Relaxed crystal structures

La3SnTe2 (P-3m1), relaxed in r2SCAN:
{"group": "P-3m1", "cell": {"a": 4.645, "c": 11.294}, "sites": [["La", "1a", 0, 0, 0], ["Te", "2d", "1/3", "2/3", 0.165], ["La", "2d", "1/3", "2/3", 0.6571], ["Sn", "1b", 0, 0, 0.5]]}

SrLa2SnTe2 (P-3m1), relaxed in r2SCAN:
{"group": "P-3m1", "cell": {"a": 4.676, "c": 11.525}, "sites": [["Sr", "1a", 0, 0, 0], ["Te", "2d", "1/3", "2/3", 0.1701], ["La", "2d", "1/3", "2/3", 0.6556], ["Sn", "1b", 0, 0, 0.5]]}

BaLa2SnTe2 (P-3m1), relaxed in r2SCAN:
{"group": "P-3m1", "cell": {"a": 4.74, "c": 11.772}, "sites": [["Ba", "1a", 0, 0, 0], ["Te", "2d", "1/3", "2/3", 0.1821], ["La", "2d", "1/3", "2/3", 0.6504], ["Sn", "1b", 0, 0, 0.5]]}

Ba2SnTe3 (P-3m1), relaxed in r2SCAN:
{"group": "P-3m1", "cell": {"a": 4.843, "c": 11.881}, "sites": [["Te", "1a", 0, 0, 0], ["Ba", "2d", "1/3", "2/3", 0.1765], ["Te", "2d", "1/3", "2/3", 0.6466], ["Sn", "1b", 0, 0, 0.5]]}

SrY2SnTe2 (P-3m1), relaxed in r2SCAN:
{"group": "P-3m1", "cell": {"a": 4.493, "c": 11.163}, "sites": [["Sr", "1a", 0, 0, 0], ["Te", "2d", "1/3", "2/3", 0.1822], ["Y", "2d", "1/3", "2/3", 0.6481], ["Sn", "1b", 0, 0, 0.5]]}

Y3SnAs2 (P-3m1), relaxed in r2SCAN:
{"group": "P-3m1", "cell": {"a": 4.084, "c": 10.928}, "sites": [["Y", "1a", 0, 0, 0], ["As", "2d", "1/3", "2/3", 0.1556], ["Y", "2d", "1/3", "2/3", 0.6945], ["Sn", "1b", 0, 0, 0.5]]}

Y3SbAs2 (P-3m1), relaxed in r2SCAN:
{"group": "P-3m1", "cell": {"a": 4.194, "c": 10.374}, "sites": [["Y", "1a", 0, 0, 0], ["As", "2d", "1/3", "2/3", 0.1603], ["Y", "2d", "1/3", "2/3", 0.6819], ["Sb", "1b", 0, 0, 0.5]]}

Ba2LaSnTe2 (P-3m1), relaxed in r2SCAN:
{"group": "P-3m1", "cell": {"a": 4.68, "c": 12.929}, "sites": [["La", "1a", 0, 0, 0], ["Te", "2d", "1/3", "2/3", 0.1422], ["Ba", "2d", "1/3", "2/3", 0.677], ["Sn", "1b", 0, 0, 0.5]]}

BaLa2SnTe2 (Cmcm), relaxed in r2SCAN:
{"group": "Cmcm", "cell": {"a": 4.755, "b": 39.165, "c": 4.708}, "sites": [["La", "4c", 0, 0.039, 0.25], ["Te", "4c", 0, 0.1204, 0.25], ["Ba", "4c", 0, 0.2071, 0.25], ["Te", "4c", 0, 0.2989, 0.25], ["La", "4c", 0, 0.3856, 0.25], ["Sn", "4c", 0, 0.4699, 0.25]]}

BaLa2SnTe2 (Pmmn), relaxed in r2SCAN:
{"group": "Pmmn", "origin": 2, "cell": {"a": 4.737, "b": 6.716, "c": 14.387}, "sites": [["Sn", "2a", 0.25, 0.25, 0.084], ["La", "2b", 0.25, 0.75, 0.0745], ["Te", "2a", 0.25, 0.25, 0.7601], ["La", "2b", 0.25, 0.75, 0.7665], ["Te", "2a", 0.25, 0.25, 0.4029], ["Ba", "2b", 0.25, 0.75, 0.4147]]}

BaLa2SnTe2 (C2/c), relaxed in r2SCAN:
{"group": "C2/c", "cell": {"a": 8.27, "b": 14.338, "c": 8.231, "beta": 109.61}, "sites": [["Ba", "4c", 0.25, 0.25, 0], ["La", "8f", 0.2358, 0.0803, 0.5024], ["Sn", "4e", 0, 0.928, 0.25], ["Te", "4e", 0, 0.2531, 0.25], ["Te", "4e", 0, 0.5711, 0.25]]}
